Relaxed structures from a DFT study of the reaction NiCl* → Ni* + Cl* on Al/Ni-terminated NiAl(110) precovered with 6.4 CH per nm²

They can include metastable forms and reference structures, such as a clean host or a free molecule. Learned potentials proposed many of the starting structures, and made any amorphous part.

A slab (Al32C6H6Ni32), relaxed in rev-vdW-DF2 with the first 32 atoms held:
76
Lattice="9.9787 0 0 -3.3262 9.408 0 0 0 22.5" pbc="T T F"
Ni 0 0 6
Al 2.495 0 6
Ni 4.989 0 6
Al 7.484 0 6
Al -0.832 2.352 6
Ni 1.663 2.352 6
Al 4.158 2.352 6
Ni 6.652 2.352 6
Ni -1.663 4.704 6
Al 0.832 4.704 6
Ni 3.326 4.704 6
Al 5.821 4.704 6
Al -2.495 7.056 6
Ni 0 7.056 6
Al 2.495 7.056 6
Ni 4.989 7.056 6
Al 0.832 1.176 8.037
Ni 3.326 1.176 8.037
Al 5.821 1.176 8.037
Ni 8.316 1.176 8.037
Ni 0 3.528 8.037
Al 2.495 3.528 8.037
Ni 4.989 3.528 8.037
Al 7.484 3.528 8.037
Al -0.832 5.88 8.037
Ni 1.663 5.88 8.037
Al 4.158 5.88 8.037
Ni 6.653 5.88 8.037
Ni -1.663 8.232 8.037
Al 0.832 8.232 8.037
Ni 3.326 8.232 8.037
Al 5.821 8.232 8.037
Al 4.167 2.343 10.022
Al -0.83 2.351 9.993
Al 0.835 4.707 10.038
Al 7.486 7.046 10.02
Al 4.154 9.398 10.021
Al 2.484 0.016 10.076
Ni 1.665 2.347 10.082
Ni 6.65 2.318 10.075
Ni -1.66 4.696 10.087
Ni 3.344 4.713 10.089
Al 5.84 4.688 10.067
Al 2.483 7.032 10.063
Ni 0.017 7.109 10.102
Ni 4.993 7.063 10.053
Ni -3.322 9.4 10.066
Ni 1.647 9.394 10.083
Ni 8.357 1.215 11.925
Ni -0.149 3.348 12.05
Ni 3.465 8.126 11.99
Ni 3.291 1.484 12.097
Ni 4.72 3.417 12.106
Ni 6.982 5.917 12.108
Ni -1.667 7.933 12.105
Al 5.976 1.015 12.237
Al 0.834 1.136 12.215
Al 7.388 3.494 12.23
Al 2.333 3.693 12.165
Al -0.597 5.787 12.152
Al 4.406 5.82 12.19
Al 5.784 8.335 12.204
Al 0.635 8.455 12.285
Ni 2.031 6.195 12.372
C 2.336 0.083 13.092
C 5.885 4.64 13.097
C 0.87 4.757 13.09
C 4.65 1.966 13.318
C 7.016 7.329 13.345
C 2.164 7.84 13.337
H 2.371 0.068 14.192
H 5.866 4.65 14.197
H 0.807 4.674 14.188
H 4.504 2.057 14.404
H 7.143 7.236 14.432
H 2.403 7.908 14.407
